Crystal record: Hf4Pt4ZnCd3 (P-1)

This crystal was derived from HfPtZn (Cmcm; itself a constructed crystal) by replacing 75% of the Zn by Cd in an ordered pattern.

Structure relaxed by r2SCAN in the program VASP. Relaxed separately: PBEsol (VASP) and the machine-learned potential PET-OMat-S.

Computing times, on virtual CPUs of a shared Intel Xeon server
Method | k-points | One run
r2SCAN (VASP) | 7×5×5 | 4 min on 16 CPUs
PBEsol (VASP) | 7×5×5 | 3.4 min on 8 CPUs
PET-OMat-S | n/a | under 1 s on 1 CPU
One run is the wall time to compute the 12-atom cell from scratch, at fixed geometry with those k-points, plus any analysis of its bands, orbitals and charges, which differs between methods.

The density of states is a broadened average over interpolated bands, and can be 20% or more from the value at the Fermi level itself.

Property | r2SCAN | PBEsol | PET-OMat-S
Formation energy (eV/atom) | −0.799 | −0.734 | −0.721
Volume per atom (Å³) | 18.21 | 17.87 | 18.64
Bulk modulus (GPa) | n/a | n/a | 146
Density of states within 0.4 eV of E_F (states/eV per atom) | 0.37 | 0.41 | n/a

It has no band gap in r2SCAN.

At 0 K, PET-OMat-S finds no imaginary vibration in a supercell of 24 atoms. Its r2SCAN energy of mixing from HfPtZn and HfPtCd in the Cmcm structure is +14 meV/atom.

The crystal is triclinic (P-1). Its primitive cell in extended XYZ format, in Å:
12
Lattice="2.2663 -4.3668 -0.0747 4.5335 0.0876 5.5212 -4.5331 0.087 5.5208" pbc="T T T"
Cd 2.256 -4.149 10.913
Cd 0.011 0.044 5.576
Cd 0 0.044 2.761
Zn 0 0.131 8.282
Hf -2.26 -1.553 6.862
Hf 2.264 -1.594 6.876
Hf 4.536 -2.598 4.091
Hf -0.006 -2.64 4.105
Pt 0.027 -3.119 6.891
Pt 4.506 -3.132 6.897
Pt 2.294 -1.06 4.07
Pt -2.294 -1.073 4.076